Relaxed point defects in LiTaO2 (P63/mmc)

Each is one defect in a periodic cell, named by the atoms that it adds and removes. Nearby atoms may have rearranged, and its site needn't be the most stable one. Unless it was free, the lattice is the bulk crystal's, which may come from another functional.

One interstitial Ta atom (Li24O48Ta25, charge +3), loosely relaxed in r2SCAN:
97
Lattice="8.6721 5.0069 0 0 10.0137 0 0 0 10.4801" pbc="T T T"
Li 5.542 4.987 0.031
Li 1.513 7.355 0.02
Li 4.403 7.384 0.009
Li 5.794 10.023 0.015
Li 8.612 10.136 0.022
Li 7.067 12.315 0.048
Li 4.303 12.492 0.01
Li 1.339 3.066 0.1
Li 3.314 9.601 0.129
Ta 8.343 4.932 0.37
O 7.134 6.312 1.041
O 2.838 3.272 1.314
O 1.421 5.778 1.34
O 4.287 5.803 1.291
O 0.074 8.16 1.258
O 2.867 8.277 1.346
O 5.709 8.375 1.329
O 1.367 10.762 1.314
O 4.273 10.784 1.329
O 7.193 10.796 1.334
O 5.723 13.219 1.318
O 8.664 8.37 1.356
Ta 4.31 4.114 2.636
Ta 5.755 6.633 2.604
Ta 7.197 14.031 2.629
Ta 1.428 4.139 2.685
Ta 2.879 6.611 2.664
Ta 8.617 6.681 2.655
Ta 1.443 9.085 2.695
Ta 4.312 9.127 2.688
Ta 7.19 9.156 2.672
Ta 2.853 11.632 2.669
Ta 5.729 11.616 2.677
Ta 8.651 11.602 2.686
O 7.214 5.763 3.913
O 2.858 3.281 3.981
O 1.431 5.793 4.004
O 4.332 5.783 3.953
O 0.01 8.295 3.998
O 2.873 8.279 4.006
O 5.764 8.285 3.983
O 8.625 8.311 3.997
O 1.372 10.789 3.971
O 4.28 10.799 3.998
O 7.195 10.803 4.007
O 5.678 13.29 3.992
Li 5.759 4.97 5.235
Li 1.422 2.498 5.252
Li 4.312 2.494 5.254
Li 2.882 4.994 5.259
Li 1.434 7.493 5.285
Li 4.337 7.476 5.261
Li 7.201 7.494 5.263
Li 2.888 9.99 5.265
Li 5.778 9.997 5.274
Li 8.649 10.005 5.284
Li 7.2 12.512 5.27
Li 8.635 14.988 5.254
O 2.902 1.691 6.491
O 1.437 4.198 6.528
O 4.348 4.198 6.533
O 2.886 6.699 6.542
O 5.788 6.681 6.535
O 8.65 6.692 6.514
O 1.435 9.175 6.528
O 4.338 9.187 6.529
O 7.231 9.194 6.541
O 5.797 11.708 6.538
O 7.227 4.187 6.56
O 8.668 11.712 6.553
Ta 1.448 0.857 7.782
Ta 2.893 3.369 7.831
Ta 4.347 10.864 7.834
Ta 0.002 3.362 7.86
Ta 5.771 3.352 7.877
Ta 1.444 5.865 7.864
Ta 4.331 5.863 7.859
Ta 7.225 5.873 7.872
Ta 0.007 8.36 7.888
Ta 2.895 8.361 7.87
Ta 5.782 8.36 7.852
Ta 7.227 10.868 7.869
O 2.924 1.713 9.123
O 1.448 4.218 9.179
O 4.318 4.183 9.195
O 2.898 6.693 9.208
O 5.77 6.698 9.185
O 4.363 9.186 9.18
O 7.23 9.212 9.2
O 5.763 11.687 9.2
O 8.671 11.7 9.22
O 0.07 1.665 9.256
O 7.211 4.198 9.337
O 1.438 9.269 9.287
Li 1.785 11.011 10.154
Li 7.099 7.786 10.445
Li 2.902 5.056 10.474

One interstitial Ta atom (Li24O48Ta25, charge +5), loosely relaxed in r2SCAN:
97
Lattice="8.6721 5.0069 0 0 10.0137 0 0 0 10.4801" pbc="T T T"
O 1.856 1.073 0.897
O 2.951 3.398 1.313
O 1.403 5.708 1.305
O 4.304 5.786 1.253
O 7.054 5.884 1.251
O 2.915 8.177 1.255
O 5.63 8.378 1.306
O 8.54 8.451 1.252
O 7.157 10.846 1.265
O 4.414 10.868 1.313
O 8.627 13.182 1.26
O 5.83 13.377 1.298
Ta 1.115 0.644 2.624
Ta 3.127 1.807 2.618
Ta 1.4 4.117 2.618
Ta 4.393 4.187 2.617
Ta 2.908 6.481 2.62
Ta 5.588 6.68 2.619
Ta 8.1 7.005 2.608
Ta 1.453 8.514 2.629
Ta 4.261 9.171 2.62
Ta 7.064 9.276 2.618
Ta 8.58 11.509 2.617
Ta 5.816 11.725 2.618
Ta 7.225 14.178 2.617
O 2.953 3.4 3.921
O 1.402 5.706 3.931
O 5.633 8.377 3.931
O 4.417 10.869 3.924
O 5.83 13.378 3.937
O 4.305 5.783 3.984
O 7.057 5.886 3.98
O 2.921 8.175 3.99
O 8.538 8.446 3.978
O 7.157 10.845 3.97
O 8.623 13.181 3.983
O 1.869 1.081 4.341
Li 4.327 2.5 5.3
Li 1.472 2.569 5.332
Li 2.901 4.983 5.28
Li 5.785 5.009 5.278
Li 1.447 7.465 5.342
Li 4.311 7.501 5.286
Li 7.189 7.533 5.334
Li 2.961 10.008 5.333
Li 5.762 10.032 5.279
Li 8.653 9.995 5.284
Li 7.23 12.523 5.281
Li 0.069 0.047 5.371
O 1.459 4.183 6.548
O 4.356 4.181 6.548
O 7.254 4.188 6.548
O 4.352 9.187 6.549
O 7.234 9.188 6.548
O 5.8 11.696 6.547
O 0.012 1.681 6.551
O 2.943 1.699 6.589
O 0.014 6.678 6.551
O 2.9 6.677 6.55
O 5.79 6.688 6.551
O 1.461 9.184 6.551
Ta 0.017 3.341 7.859
Ta 2.915 3.352 7.859
Ta 1.465 5.847 7.859
Ta 4.358 5.844 7.859
Ta 7.242 5.855 7.859
Ta 0.026 8.344 7.859
Ta 2.905 8.348 7.859
Ta 5.801 8.354 7.858
Ta 1.485 10.867 7.858
Ta 4.367 10.854 7.858
Ta 7.245 10.856 7.859
Ta 5.816 13.367 7.858
O 2.943 1.698 9.129
O 0.013 1.681 9.165
O 1.459 4.183 9.169
O 4.357 4.181 9.169
O 7.254 4.188 9.168
O 0.014 6.677 9.167
O 2.901 6.678 9.168
O 5.79 6.688 9.166
O 1.462 9.185 9.166
O 4.352 9.187 9.168
O 7.234 9.188 9.169
O 5.8 11.696 9.17
Li 0.095 0.059 10.352
Li 4.33 2.501 10.416
Li 1.48 2.57 10.386
Li 2.901 4.985 10.437
Li 5.788 5.008 10.437
Li 1.446 7.471 10.384
Li 4.308 7.501 10.434
Li 7.185 7.535 10.376
Li 2.962 10.009 10.387
Li 5.761 10.034 10.437
Li 8.653 9.997 10.432
Li 7.233 12.529 10.436

One interstitial Ta atom (Li24O48Ta25, charge -1), loosely relaxed in r2SCAN:
97
Lattice="8.6721 5.0069 0 0 10.0137 0 0 0 10.4801" pbc="T T T"
Li 0.004 5.097 0.045
Li 2.835 5.073 0.042
Li 7.274 7.649 0.035
Li 5.852 10.015 0.03
Li 1.448 2.897 0.107
Li 5.326 4.73 0.136
Li 4.67 7.265 0.079
Li 3.245 9.731 0.109
Li 4.284 12.392 0.072
Li 7.304 12.42 0.054
O 6.414 6.09 0.61
Ta 7.937 4.987 0.935
O 0.385 8.17 1.053
O 2.871 3.295 1.338
O 0.033 3.371 1.335
O 1.467 5.785 1.317
O 2.977 8.291 1.334
O 5.79 8.429 1.303
O 1.485 10.739 1.339
O 4.326 10.818 1.31
O 7.228 10.858 1.293
O 5.716 3.315 1.418
O 4.185 5.739 1.362
Ta 5.857 6.587 2.572
Ta 0.008 6.708 2.616
Ta 7.235 9.188 2.648
Ta 4.283 4.127 2.736
Ta 1.44 4.173 2.69
Ta 2.905 6.636 2.684
Ta 1.482 9.088 2.659
Ta 4.367 9.129 2.666
Ta 2.881 11.632 2.684
Ta 5.762 11.649 2.684
Ta 0.047 1.685 2.766
Ta 7.106 4.132 3.06
O 2.835 3.297 4.039
O 1.431 5.845 4.005
O 4.316 5.82 4.037
O 2.926 8.295 4.014
O 5.814 8.31 3.962
O 8.645 8.449 4.03
O 1.477 10.751 4.031
O 4.324 10.779 4.006
O 7.221 10.837 3.996
O 7.271 5.933 4.148
O 0.086 8.302 4.086
O 5.571 13.174 4.128
Li 1.42 2.532 5.224
Li 1.447 7.494 5.241
Li 4.366 7.472 5.185
Li 7.213 7.539 5.224
Li 2.909 9.959 5.21
Li 5.78 10.012 5.224
Li 8.651 10.054 5.223
Li 2.865 5.005 5.252
Li 5.716 5.057 5.278
Li 0.048 10.017 5.272
Li 7.195 12.438 5.293
Li 4.268 12.473 5.285
O 2.902 1.695 6.494
O 1.436 4.195 6.518
O 4.314 4.173 6.534
O 7.212 4.169 6.526
O 2.868 6.676 6.503
O 5.764 6.689 6.478
O 8.663 6.707 6.481
O 1.446 9.167 6.489
O 4.332 9.211 6.489
O 7.222 9.224 6.506
O 8.654 11.696 6.536
O 5.775 11.697 6.551
Ta 1.441 0.851 7.748
Ta 1.429 5.858 7.85
Ta 4.316 5.859 7.813
Ta 7.211 5.862 7.825
Ta 2.893 8.356 7.818
Ta 5.769 8.374 7.792
Ta 8.66 8.37 7.828
Ta 2.872 3.351 7.855
Ta 5.767 3.354 7.871
Ta 4.326 10.866 7.855
Ta 7.216 10.866 7.868
Ta 8.667 13.37 7.857
O 5.727 6.753 8.995
O 0.029 1.703 9.127
O 1.488 9.224 9.122
O 2.818 1.651 9.197
O 1.428 4.199 9.194
O 4.292 4.18 9.188
O 7.228 4.185 9.178
O 2.902 6.684 9.169
O 4.347 9.183 9.151
O 7.218 9.187 9.181
O 5.762 11.696 9.219
O 8.67 11.686 9.186
Li 1.307 10.757 10.106
Li 1.639 7.465 10.442

One interstitial Ta atom (Li24O48Ta25, charge -3), loosely relaxed in r2SCAN:
97
Lattice="8.6721 5.0069 0 0 10.0137 0 0 0 10.4801" pbc="T T T"
Li 5.905 9.889 0.003
Li 8.545 14.899 0.004
Li 0.014 5.04 0.057
Li 5.764 5.041 0.054
Li 1.386 7.491 0.096
Li 4.394 7.488 0.092
Li 7.207 7.459 0.06
Li 7.246 12.465 0.061
O 1.065 0.848 0.977
O 2.882 3.619 1.036
O 4.71 10.851 0.978
O 5.795 3.369 1.244
O 4.356 5.848 1.245
O 1.423 5.852 1.248
O 2.891 8.165 1.151
O 5.845 8.311 1.228
O 8.653 8.382 1.236
O 8.599 13.32 1.231
O 7.161 5.82 1.25
O 7.285 10.83 1.253
Ta 2.894 11.6 1.459
Ta 1.475 4.165 2.6
Ta 4.292 4.164 2.599
Ta 0.016 6.701 2.6
Ta 2.892 6.692 2.6
Ta 5.764 6.698 2.601
Ta 8.667 6.675 2.599
Ta 7.222 9.175 2.6
Ta 1.592 9.385 2.601
Ta 4.204 9.364 2.597
Ta 5.781 11.673 2.6
Ta 7.225 14.183 2.6
Ta 2.894 11.603 3.734
O 7.161 5.819 3.95
O 7.285 10.83 3.947
O 5.795 3.369 3.957
O 4.356 5.847 3.954
O 1.424 5.853 3.951
O 2.893 8.169 4.048
O 5.847 8.31 3.973
O 8.653 8.382 3.964
O 8.6 13.32 3.968
O 1.066 0.845 4.219
O 2.882 3.619 4.161
O 4.706 10.846 4.222
Li 0.019 5.039 5.142
Li 5.76 5.037 5.144
Li 1.389 7.499 5.104
Li 4.396 7.491 5.106
Li 7.207 7.457 5.141
Li 7.248 12.465 5.14
Li 2.888 5.143 5.202
Li 5.913 9.891 5.191
Li 8.539 14.903 5.191
Li 1.152 2.631 5.32
Li 2.897 9.571 5.272
Li 4.632 12.637 5.323
O 2.89 1.682 6.526
O 1.421 4.186 6.52
O 4.359 4.185 6.519
O 7.228 4.18 6.508
O 0 6.68 6.505
O 2.89 6.668 6.518
O 5.78 6.681 6.506
O 8.638 6.704 6.536
O 1.445 9.163 6.52
O 4.336 9.163 6.522
O 7.224 9.189 6.509
O 5.813 11.709 6.536
Ta 1.442 0.841 7.839
Ta 2.89 3.344 7.838
Ta 5.798 3.357 7.838
Ta 1.437 5.843 7.839
Ta 4.339 5.842 7.839
Ta 7.22 5.852 7.839
Ta 0.004 8.35 7.839
Ta 2.888 8.333 7.84
Ta 5.773 8.35 7.84
Ta 8.649 8.366 7.839
Ta 4.333 10.856 7.84
Ta 7.228 10.861 7.84
O 8.639 6.704 9.14
O 5.814 11.711 9.142
O 2.888 1.685 9.151
O 1.422 4.186 9.156
O 4.358 4.185 9.157
O 7.227 4.181 9.169
O 0.001 6.681 9.173
O 2.89 6.667 9.16
O 5.779 6.681 9.172
O 1.443 9.164 9.159
O 4.335 9.164 9.158
O 7.224 9.189 9.17
Li 1.15 2.634 10.357
Li 2.888 9.561 10.409
Li 4.634 12.645 10.356
Li 2.889 5.143 10.476

One interstitial Ta atom (Li24O48Ta25, charge +2, atomic moments summing to 0.8 μB), loosely relaxed in r2SCAN:
97
Lattice="8.6721 5.0069 0 0 10.0137 0 0 0 10.4801" pbc="T T T"
Li 5.737 5.013 0.025
Li 2.962 5.087 0.015
Li 4.419 7.466 0.014
Li 5.809 9.962 0.013
Li 4.457 12.478 0.015
Li 3.061 9.917 0.068
Ta 1.525 2.269 0.313
Li 0.08 6.643 0.375
O 1.197 10.363 0.943
O 0.035 3.413 1.237
O 2.957 3.468 1.242
O 4.38 5.832 1.317
O 7.22 5.805 1.292
O 1.461 5.863 1.338
O 2.977 8.291 1.288
O 5.837 8.329 1.296
O 4.44 10.849 1.293
O 7.319 10.84 1.325
O 8.659 13.201 1.323
O 5.809 13.335 1.312
Ta 0.063 1.627 2.537
Ta 2.983 1.721 2.603
Ta 5.83 6.656 2.644
Ta 1.483 9.154 2.589
Ta 4.383 9.169 2.629
Ta 7.272 9.153 2.648
Ta 1.498 4.207 2.676
Ta 4.395 4.176 2.657
Ta 2.944 6.678 2.662
Ta 5.832 11.657 2.662
Ta 7.26 14.152 2.653
Ta 0.045 6.656 2.761
O 0.057 3.281 3.941
O 1.496 10.868 3.872
O 2.92 3.359 3.984
O 1.512 5.835 4.038
O 4.388 5.831 3.982
O 7.243 5.793 3.966
O 2.945 8.349 3.96
O 5.84 8.316 3.961
O 0.041 8.353 4.007
O 4.417 10.781 3.974
O 7.255 10.797 4.014
O 5.812 13.328 3.99
Li 1.477 2.457 5.225
Li 5.816 4.963 5.245
Li 7.284 7.438 5.214
Li 1.499 7.495 5.245
Li 4.384 7.467 5.236
Li 0.021 9.983 5.205
Li 2.941 9.978 5.201
Li 5.812 9.958 5.239
Li 4.348 12.457 5.235
Li 0.031 4.941 5.272
Li 2.927 4.966 5.255
Li 7.233 12.486 5.261
O 0.024 1.593 6.522
O 1.47 4.089 6.533
O 4.347 4.1 6.531
O 0.018 6.589 6.514
O 2.919 6.592 6.523
O 5.806 6.6 6.53
O 1.469 9.113 6.5
O 4.363 9.11 6.522
O 7.25 9.095 6.521
O 2.909 11.613 6.533
O 5.786 11.609 6.527
O 7.238 14.119 6.518
Ta 0.018 3.255 7.849
Ta 1.467 5.762 7.849
Ta 0.014 8.263 7.818
Ta 2.917 8.269 7.825
Ta 1.462 10.757 7.845
Ta 7.238 10.769 7.837
Ta 5.789 13.282 7.843
Ta 2.911 3.267 7.868
Ta 4.357 5.769 7.857
Ta 7.241 5.761 7.853
Ta 5.798 8.266 7.85
Ta 4.353 10.766 7.861
O 0.01 6.59 9.135
O 1.467 9.071 9.123
O 0.035 1.588 9.242
O 4.36 4.101 9.201
O 2.911 6.616 9.189
O 5.799 6.599 9.197
O 4.355 9.1 9.189
O 7.231 9.092 9.186
O 5.799 11.613 9.193
O 7.23 14.097 9.179
O 1.464 4.066 9.259
O 2.896 11.59 9.28
Li 8.586 9.651 10.337
Li 1.852 7.745 10.412
Li 6.904 12.641 10.43
Li 8.486 14.779 10.429
Li 7.078 7.4 10.471

One interstitial Ta atom (Li24O48Ta25, charge +4, atomic moments summing to 0.8 μB), loosely relaxed in r2SCAN:
97
Lattice="8.6721 5.0069 0 0 10.0137 0 0 0 10.4801" pbc="T T T"
Li 2.864 4.993 0.003
Ta 8.645 4.992 0.018
Li 5.601 5.079 0.004
Li 1.476 7.27 0.017
Li 4.351 7.411 0.019
Li 7.064 7.674 0.007
Li 5.741 10.003 0.01
Li 8.578 10.07 0.011
Li 7.183 12.334 0.014
Li 2.919 11.666 0.352
O 7.18 5.825 1.207
O 8.635 13.295 1.235
O 1.47 0.849 1.258
O 2.845 3.257 1.319
O 1.406 5.792 1.315
O 4.292 5.806 1.308
O 2.849 8.29 1.326
O 5.727 8.325 1.313
O 8.611 8.325 1.322
O 4.256 10.833 1.328
O 7.181 10.817 1.309
O 5.76 13.332 1.319
Ta 5.734 6.652 2.638
Ta 8.636 11.639 2.642
Ta 1.405 4.145 2.658
Ta 4.297 4.139 2.651
Ta 2.856 6.632 2.651
Ta 8.633 6.658 2.661
Ta 1.418 9.139 2.659
Ta 4.301 9.144 2.662
Ta 7.181 9.158 2.65
Ta 2.859 11.652 2.747
Ta 5.743 11.652 2.655
Ta 7.186 14.15 2.651
O 2.85 3.324 4.002
O 1.401 5.813 3.969
O 4.307 5.81 3.965
O 7.188 5.812 3.962
O 2.846 8.307 3.978
O 5.745 8.306 3.969
O 8.624 8.318 3.977
O 1.382 10.806 4.002
O 4.313 10.811 4.005
O 7.192 10.827 3.969
O 5.75 13.328 3.974
O 8.633 13.321 3.964
Li 1.398 2.497 5.277
Li 4.323 2.497 5.273
Li 2.859 4.989 5.257
Li 5.753 4.994 5.257
Li 8.637 4.987 5.264
Li 1.414 7.488 5.26
Li 4.306 7.488 5.258
Li 7.187 7.491 5.26
Li 2.862 9.977 5.277
Li 5.753 9.998 5.26
Li 8.638 9.997 5.258
Li 7.203 12.496 5.256
O 2.865 1.659 6.524
O 1.413 4.167 6.534
O 4.32 4.17 6.534
O 7.211 4.168 6.549
O 2.865 6.673 6.539
O 5.766 6.664 6.543
O 8.641 6.664 6.544
O 1.414 9.168 6.547
O 4.31 9.164 6.537
O 7.204 9.171 6.541
O 5.767 11.681 6.535
O 8.648 11.68 6.543
Ta 1.424 0.834 7.847
Ta 2.866 3.34 7.844
Ta 4.32 10.84 7.847
Ta 5.752 3.332 7.855
Ta 1.422 5.834 7.861
Ta 4.307 5.837 7.862
Ta 7.193 5.842 7.871
Ta 2.878 8.324 7.863
Ta 5.755 8.34 7.863
Ta 8.64 8.353 7.859
Ta 7.2 10.84 7.863
Ta 8.647 13.334 7.868
O 2.865 1.665 9.129
O 1.418 4.185 9.188
O 4.312 4.166 9.195
O 2.874 6.664 9.201
O 5.761 6.668 9.21
O 4.327 9.159 9.192
O 7.204 9.182 9.199
O 5.755 11.68 9.199
O 8.65 11.675 9.21
O 8.664 6.709 9.284
O 1.451 9.165 9.311
O 7.174 14.155 9.275
Li 4.689 2.732 10.402
Li 1.153 2.867 10.469
Li 3.031 9.537 10.463

One interstitial Ta atom (Li24O48Ta25, charge -2, atomic moments summing to 0.7 μB), loosely relaxed in r2SCAN:
97
Lattice="8.6721 5.0069 0 0 10.0137 0 0 0 10.4801" pbc="T T T"
Li 0.022 5.04 0.043
Li 5.756 5.038 0.041
Li 7.2 7.469 0.043
Li 7.253 12.476 0.042
Li 1.403 7.504 0.061
Li 4.374 7.497 0.056
O 1.089 0.781 1.006
O 2.885 3.631 1.039
O 4.682 10.781 1.012
O 5.787 3.357 1.239
O 2.894 8.252 1.192
O 5.818 8.327 1.248
O 8.659 8.37 1.237
O 8.625 13.334 1.248
O 7.16 5.826 1.254
O 1.437 5.876 1.255
O 4.343 5.872 1.253
O 7.289 10.837 1.255
Ta 2.893 11.626 1.473
Ta 1.481 4.169 2.599
Ta 4.294 4.167 2.6
Ta 7.206 4.164 2.6
Ta 0.018 6.697 2.599
Ta 2.889 6.708 2.599
Ta 5.769 6.692 2.6
Ta 8.668 6.661 2.6
Ta 7.241 9.176 2.6
Ta 1.497 9.317 2.6
Ta 4.305 9.288 2.599
Ta 5.786 11.664 2.601
Ta 2.893 11.628 3.72
O 7.16 5.825 3.945
O 1.437 5.877 3.944
O 4.343 5.872 3.945
O 7.288 10.838 3.945
O 5.787 3.357 3.962
O 2.894 8.257 4.006
O 5.82 8.325 3.952
O 8.659 8.37 3.962
O 8.625 13.334 3.951
O 1.091 0.779 4.193
O 2.884 3.631 4.158
O 4.676 10.777 4.187
Li 1.406 7.507 5.139
Li 4.376 7.501 5.141
Li 0.024 5.04 5.157
Li 5.754 5.037 5.157
Li 2.888 5.135 5.222
Li 7.199 7.469 5.157
Li 5.91 9.92 5.221
Li 7.253 12.477 5.157
Li 8.539 14.927 5.221
Li 1.161 2.63 5.333
Li 2.895 9.642 5.32
Li 4.619 12.639 5.337
O 2.89 1.668 6.525
O 1.423 4.182 6.521
O 4.357 4.182 6.519
O 7.225 4.171 6.508
O 0.001 6.674 6.503
O 2.891 6.67 6.509
O 5.779 6.676 6.503
O 8.641 6.69 6.529
O 1.444 9.156 6.519
O 4.338 9.155 6.521
O 7.226 9.179 6.506
O 5.81 11.696 6.529
Ta 1.439 0.833 7.839
Ta 2.891 3.337 7.839
Ta 5.794 3.348 7.839
Ta 1.44 5.844 7.839
Ta 4.338 5.84 7.839
Ta 7.221 5.847 7.839
Ta 0.003 8.341 7.839
Ta 2.888 8.324 7.839
Ta 5.777 8.341 7.84
Ta 8.649 8.354 7.839
Ta 4.335 10.848 7.84
Ta 7.228 10.851 7.839
O 8.642 6.69 9.148
O 5.811 11.697 9.15
O 2.888 1.671 9.151
O 1.423 4.182 9.155
O 4.357 4.182 9.158
O 7.225 4.172 9.17
O 0.001 6.675 9.176
O 2.891 6.669 9.168
O 5.779 6.675 9.176
O 1.443 9.156 9.159
O 4.338 9.155 9.159
O 7.227 9.179 9.172
Li 1.16 2.631 10.345
Li 4.62 12.642 10.342
Li 2.889 9.633 10.361
Li 2.888 5.135 10.456
Li 5.908 9.918 10.455
Li 8.54 14.925 10.458

One interstitial O atom (Li24O49Ta24, charge -2), loosely relaxed in r2SCAN:
97
Lattice="8.6721 5.0069 0 0 10.0137 0 0 0 10.4801" pbc="T T T"
Li 1.398 2.529 0.017
Li 4.345 7.531 0.05
Li 2.845 9.97 0.017
Li 4.358 12.516 0.016
Li 0.015 5.01 0.05
Li 5.756 5.005 0.053
Li 1.429 7.52 0.053
Li 7.229 7.493 0.05
Li 7.213 12.497 0.053
O 2.869 1.663 0.629
O 5.786 3.342 1.295
O 2.895 3.779 1.328
O 7.16 5.832 1.324
O 1.421 5.897 1.324
O 4.357 5.901 1.323
O 2.886 8.337 1.291
O 5.818 8.299 1.321
O 8.663 8.349 1.291
O 1.048 10.614 1.32
O 4.719 10.636 1.323
O 7.287 10.839 1.323
O 8.628 13.297 1.325
Ta 2.892 1.671 2.445
Ta 4.371 9.171 2.649
Ta 1.455 4.207 2.652
Ta 4.329 4.21 2.655
Ta 7.198 4.157 2.666
Ta 8.646 6.647 2.65
Ta 0 6.673 2.677
Ta 2.89 6.708 2.664
Ta 5.781 6.676 2.675
Ta 1.407 9.167 2.653
Ta 7.252 9.165 2.663
Ta 5.81 11.656 2.655
O 1.421 0.82 3.964
O 0.008 3.332 3.994
O 5.771 3.332 3.999
O 2.89 3.369 3.968
O 7.207 5.832 4.021
O 1.444 5.862 4.021
O 4.335 5.867 4.022
O 5.799 8.334 4.021
O 2.891 8.356 3.994
O 4.36 10.833 3.968
O 7.247 10.835 4.023
O 8.652 13.339 4.023
Li 1.476 2.486 5.145
Li 4.305 2.485 5.147
Li 2.892 10.05 5.145
Li 0.008 5 5.232
Li 2.89 5.024 5.215
Li 5.774 5.004 5.234
Li 8.657 4.999 5.216
Li 1.445 7.519 5.234
Li 4.337 7.522 5.232
Li 7.236 7.507 5.231
Li 5.795 10.004 5.213
Li 7.22 12.512 5.234
O 2.892 11.682 6.411
O 1.435 4.198 6.493
O 4.349 4.199 6.493
O 0.002 6.675 6.526
O 2.892 6.682 6.52
O 5.784 6.675 6.525
O 8.646 6.672 6.492
O 1.43 9.157 6.494
O 4.354 9.156 6.492
O 7.234 9.176 6.519
O 5.812 11.679 6.491
O 7.222 14.182 6.522
Ta 1.438 0.831 7.773
Ta 0.001 3.336 7.837
Ta 2.893 3.346 7.772
Ta 2.89 8.346 7.837
Ta 4.344 10.846 7.771
Ta 5.778 13.349 7.838
Ta 1.445 5.847 7.854
Ta 4.337 5.847 7.854
Ta 7.223 5.841 7.854
Ta 5.785 8.341 7.853
Ta 7.23 10.847 7.854
Ta 8.67 13.348 7.855
O 2.896 11.683 8.898
O 0.018 1.667 9.16
O 1.457 4.159 9.159
O 4.329 4.16 9.159
O 0.002 6.673 9.205
O 2.893 6.681 9.194
O 5.784 6.676 9.204
O 1.453 9.193 9.16
O 4.331 9.194 9.157
O 7.234 9.176 9.193
O 5.768 11.679 9.159
O 7.223 14.182 9.194
Li 8.597 4.968 10.474
Li 2.892 5.075 10.476
Li 5.835 9.977 10.473

One interstitial O atom (Li24O49Ta24, charge -4), loosely relaxed in r2SCAN:
97
Lattice="8.6721 5.0069 0 0 10.0137 0 0 0 10.4801" pbc="T T T"
Li 1.495 2.519 0.021
Li 2.92 10.049 0.017
Li 4.384 2.53 0.096
Li 2.985 4.958 0.095
Li 0.042 5.08 0.059
Li 4.413 7.511 0.053
Li 5.782 10.119 0.094
Li 5.877 5.049 0.199
Li 8.607 4.999 0.188
Li 7.322 12.582 0.199
O 7.108 6.32 1.03
O 0.36 7.995 1.035
O 1.61 0.932 1.141
O 5.761 3.326 1.212
O 0.028 3.428 1.245
O 1.533 5.749 1.247
O 4.332 5.861 1.236
O 2.98 8.326 1.238
O 5.74 8.464 1.246
O 7.233 10.837 1.243
O 2.914 3.328 1.276
O 4.338 10.875 1.27
O 8.476 14.905 2.086
Ta 8.616 6.765 2.511
Ta 1.493 9.084 2.511
Ta 2.871 1.656 2.604
Ta 1.466 4.194 2.63
Ta 2.924 6.648 2.621
Ta 0.019 6.694 2.57
Ta 5.812 6.686 2.564
Ta 4.361 9.186 2.626
Ta 7.214 9.217 2.623
Ta 4.393 4.123 2.72
Ta 5.758 11.75 2.714
Ta 6.92 14.004 2.948
O 1.408 10.825 3.885
O 2.801 3.298 4.014
O 1.456 5.838 3.995
O 4.329 5.855 4.021
O 7.222 5.941 4.01
O 0.086 8.294 4.014
O 2.912 8.326 3.969
O 5.78 8.355 3.991
O 8.671 8.371 3.969
O 4.254 10.788 4.016
O 7.224 10.824 4.025
O 5.512 13.185 4.354
Li 0.009 10.016 5.128
Li 1.389 2.489 5.155
Li 2.885 4.996 5.185
Li 5.692 4.988 5.224
Li 1.43 7.491 5.167
Li 4.349 7.487 5.161
Li 7.203 7.506 5.167
Li 2.849 9.968 5.154
Li 5.765 10.015 5.184
Li 8.658 10.036 5.162
Li 4.165 12.415 5.241
Li 7.157 12.44 5.225
O 0.004 1.667 6.508
O 2.884 1.664 6.517
O 1.451 4.171 6.51
O 7.225 4.171 6.542
O 2.894 6.672 6.511
O 5.777 6.67 6.52
O 1.445 9.182 6.506
O 4.337 9.182 6.509
O 7.226 9.182 6.511
O 8.666 11.681 6.522
O 4.321 4.185 6.56
O 5.786 11.66 6.56
Ta 1.443 0.833 7.844
Ta 0.001 3.34 7.837
Ta 1.444 5.836 7.84
Ta 2.888 8.349 7.836
Ta 5.776 8.351 7.839
Ta 2.89 3.34 7.857
Ta 5.779 3.337 7.876
Ta 4.334 5.84 7.859
Ta 7.225 5.843 7.86
Ta 0 8.346 7.861
Ta 4.337 10.849 7.856
Ta 7.224 10.848 7.86
O 0.015 1.684 9.157
O 2.895 1.671 9.171
O 1.444 4.168 9.178
O 4.325 4.172 9.192
O 0.012 6.65 9.157
O 2.901 6.674 9.171
O 5.764 6.7 9.155
O 1.467 9.184 9.156
O 4.332 9.179 9.175
O 7.23 9.188 9.173
O 5.776 11.672 9.193
O 7.239 14.192 9.201
Li 1.633 7.396 10.438
Li 7.215 7.73 10.439
